Relaxed crystal structures

NH4H2PSe2 (Cmme), relaxed in r2SCAN+D4:
{"group": "Cmme", "cell": {"a": 9.068, "b": 14.175, "c": 4.303}, "sites": [["N", "4a", 0.25, 0, 0], ["H", "8n", 0.1191, 0.25, 0.0692], ["H", "16o", 0.1848, 0.042, 0.8615], ["P", "4g", 0, 0.25, 0.2791], ["Se", "8m", 0, 0.1156, 0.5162]]}

C2N2Se (Cmcm), relaxed in r2SCAN+D4:
{"group": "Cmcm", "cell": {"a": 8.868, "b": 7.334, "c": 6.224}, "sites": [["Se", "4c", 0, 0.1527, 0.25], ["C", "8g", 0.15, 0.3292, 0.25], ["N", "8g", 0.2478, 0.4332, 0.25]]}

C2H2N2Se (Cmcm), relaxed in r2SCAN+D4:
{"group": "Cmcm", "cell": {"a": 4.059, "b": 11.348, "c": 8.049}, "sites": [["Se", "4c", 0, 0.0047, 0.25], ["N", "8f", 0, 0.1156, 0.0886], ["C", "8f", 0, 0.2187, 0.1616], ["H", "8f", 0, 0.2982, 0.087]]}

NH4Se2Br3 (C2), relaxed in r2SCAN+D4:
{"group": "C2", "cell": {"a": 11.423, "b": 8.189, "c": 5.091, "beta": 96.61}, "sites": [["Se", "4c", 0.0815, 0, 0.1455], ["Br", "4c", 0.2135, 0.1962, 0.954], ["Br", "2b", 0, 0.7441, 0.5], ["N", "2a", 0, 0.4866, 0], ["H", "4c", 0.0024, 0.561, 0.1649], ["H", "4c", 0.0739, 0.4142, 0.0111]]}

NH4Se2Br3 (C2), relaxed in r2SCAN:
{"group": "C2", "cell": {"a": 11.59, "b": 8.223, "c": 5.247, "beta": 95.37}, "sites": [["Se", "4c", 0.0784, 0, 0.142], ["Br", "4c", 0.2107, 0.1993, 0.9663], ["Br", "2b", 0, 0.7443, 0.5], ["N", "2a", 0, 0.4962, 0], ["H", "4c", 0.0009, 0.5698, 0.1605], ["H", "4c", 0.0726, 0.4239, 0.011]]}

NH4Se3F (P-1), relaxed in r2SCAN+D4:
{"group": "P-1", "cell": {"a": 11.157, "b": 6.206, "c": 4.408, "alpha": 99.43, "beta": 75.18, "gamma": 116.2}, "sites": [["Se", "2i", 0.152, 0.8524, -0.0455], ["Se", "2i", 0.2123, 0.248, 0.8132], ["Se", "2i", 0.0552, 0.3365, 0.2203], ["F", "2i", 0.4094, 0.1553, 0.3167], ["N", "2i", 0.5549, 0.2603, 0.7499], ["H", "2i", 0.4923, 0.23, -0.0225], ["H", "2i", 0.4974, 0.2329, 0.58], ["H", "2i", 0.5961, 0.1349, 0.7029], ["H", "2i", 0.6287, 0.4316, 0.7481]]}

(Se6)(NH3)2 (P-1), relaxed in r2SCAN+D4:
{"group": "P-1", "cell": {"a": 8.976, "b": 6.592, "c": 4.48, "alpha": 105.81, "beta": 90.67, "gamma": 91.29}, "sites": [["Se", "2i", 0.1523, 0.7517, 0.0211], ["Se", "2i", 0.2324, 0.065, 0.8999], ["Se", "2i", 0.0791, 0.3087, 0.2401], ["N", "2i", 0.4474, 0.7768, 0.5054], ["H", "2i", 0.5423, 0.7987, 0.6374], ["H", "2i", 0.4063, 0.629, 0.4821], ["H", "2i", 0.4761, 0.7903, 0.2934]]}

NH4Se2Br3 (P-1), relaxed in r2SCAN+D4:
{"group": "P-1", "cell": {"a": 11.322, "b": 6.855, "c": 5.66, "alpha": 96.34, "beta": 90.79, "gamma": 70.53}, "sites": [["Se", "2i", 0.2408, 0.728, 0.7816], ["Se", "2i", 0.2683, 0.0185, 0.6823], ["Br", "2i", 0.1012, 0.6662, 0.4859], ["Br", "2i", 0.1302, 0.2867, -0.0386], ["Br", "2i", 0.4377, 0.7622, 0.2388], ["N", "2i", 0.6064, 0.7149, 0.7349], ["H", "2i", 0.561, 0.6938, 0.8818], ["H", "2i", 0.5571, 0.6967, 0.584], ["H", "2i", 0.6956, 0.6099, 0.7191], ["H", "2i", 0.6089, 0.8649, 0.7558]]}

NH4Se2Cl3 (P-1), relaxed in r2SCAN+D4:
{"group": "P-1", "cell": {"a": 10.941, "b": 6.658, "c": 5.341, "alpha": 97.52, "beta": 92, "gamma": 72.33}, "sites": [["Se", "2i", 0.2566, 0.7048, 0.8117], ["Se", "2i", 0.2407, 0.0261, 0.7033], ["Cl", "2i", 0.1287, 0.5909, 0.5246], ["Cl", "2i", 0.1047, 0.2455, 0.9892], ["Cl", "2i", 0.4339, 0.7672, 0.2413], ["N", "2i", 0.6025, 0.7312, 0.7466], ["H", "2i", 0.5578, 0.7104, 0.904], ["H", "2i", 0.5494, 0.7084, 0.5878], ["H", "2i", 0.6934, 0.6276, 0.7248], ["H", "2i", 0.6054, 0.8862, 0.7652]]}
